Relaxed crystal structures

MnCo2Al4 (R-3m), relaxed in r2SCAN:
{"group": "R-3m", "cell": {"a": 4.072, "c": 19.347}, "sites": [["Mn", "3a", 0, 0, 0], ["Co", "6c", 0, 0, 0.2584], ["Al", "6c", 0, 0, 0.1326], ["Al", "6c", 0, 0, 0.3897]]}

MnCo2Al4 (I4/mmm), relaxed in r2SCAN:
{"group": "I4/mmm", "cell": {"a": 2.921, "c": 20.729}, "sites": [["Mn", "2a", 0, 0, 0], ["Co", "4e", 0, 0, 0.1469], ["Al", "4e", 0, 0, 0.4217], ["Al", "4e", 0, 0, 0.2922]]}

Mn3Al5 (I4/mmm), relaxed in r2SCAN:
{"group": "I4/mmm", "cell": {"a": 3.879, "c": 14.979}, "sites": [["Mn", "2a", 0, 0, 0], ["Mn", "4e", 0, 0, 0.2495], ["Al", "2b", 0, 0, 0.5], ["Al", "8g", 0, 0.5, 0.1312]]}

Mn3Al5 (P4/mmm), relaxed in r2SCAN:
{"group": "P4/mmm", "cell": {"a": 2.78, "c": 14.747}, "sites": [["Mn", "1a", 0, 0, 0], ["Al", "2h", 0.5, 0.5, 0.1186], ["Al", "2g", 0, 0, 0.2603], ["Mn", "2h", 0.5, 0.5, 0.3782], ["Al", "1b", 0, 0, 0.5]]}

Co3Al4 (R-3m), relaxed in r2SCAN:
{"group": "R-3m", "cell": {"a": 4.003, "c": 19.221}, "sites": [["Co", "3a", 0, 0, 0], ["Co", "6c", 0, 0, 0.2547], ["Al", "6c", 0, 0, 0.1285], ["Al", "6c", 0, 0, 0.3805]]}

SmFeAl4 (Pmma), relaxed in r2SCAN:
{"group": "Pmma", "cell": {"a": 7.643, "b": 4.046, "c": 6.813}, "sites": [["Sm", "2e", 0.25, 0, 0.3771], ["Fe", "2e", 0.25, 0, 0.8097], ["Al", "2a", 0, 0, 0], ["Al", "2f", 0.25, 0.5, 0.0384], ["Al", "4j", 0.0704, 0.5, 0.6969]]}

SmFeAl4 (P21/m), relaxed in r2SCAN:
{"group": "P2_1/m", "cell": {"a": 4.141, "b": 6.522, "c": 8.142, "beta": 103.44}, "sites": [["Sm", "2e", 0.3952, 0.25, 0.7662], ["Fe", "2e", 0.6898, 0.25, 0.4522], ["Al", "2a", 0, 0, 0], ["Al", "2e", 0.5741, 0.25, 0.1568], ["Al", "4f", 0.1635, 0.0539, 0.3727]]}

GdNiAl2 (Cmcm), relaxed in r2SCAN:
{"group": "Cmcm", "cell": {"a": 4.054, "b": 10.357, "c": 6.866}, "sites": [["Gd", "4c", 0, 0.0569, 0.25], ["Ni", "4c", 0, 0.7834, 0.25], ["Al", "8f", 0, 0.3362, 0.056]]}

Fe4CoAl5 (P4/mmm), relaxed in r2SCAN:
{"group": "P4/mmm", "cell": {"a": 2.756, "c": 16.216}, "sites": [["Fe", "2g", 0, 0, 0.1924], ["Fe", "2g", 0, 0, 0.3973], ["Co", "1a", 0, 0, 0], ["Al", "1d", 0.5, 0.5, 0.5], ["Al", "2h", 0.5, 0.5, 0.0905], ["Al", "2h", 0.5, 0.5, 0.2947]]}

Fe4CoAl5 (P4/mmm), no spin, relaxed in r2SCAN:
{"group": "P4/mmm", "cell": {"a": 2.836, "c": 14.225}, "sites": [["Fe", "2g", 0, 0, 0.1998], ["Fe", "2g", 0, 0, 0.3999], ["Co", "1a", 0, 0, 0], ["Al", "1d", 0.5, 0.5, 0.5], ["Al", "2h", 0.5, 0.5, 0.1009], ["Al", "2h", 0.5, 0.5, 0.2996]]}
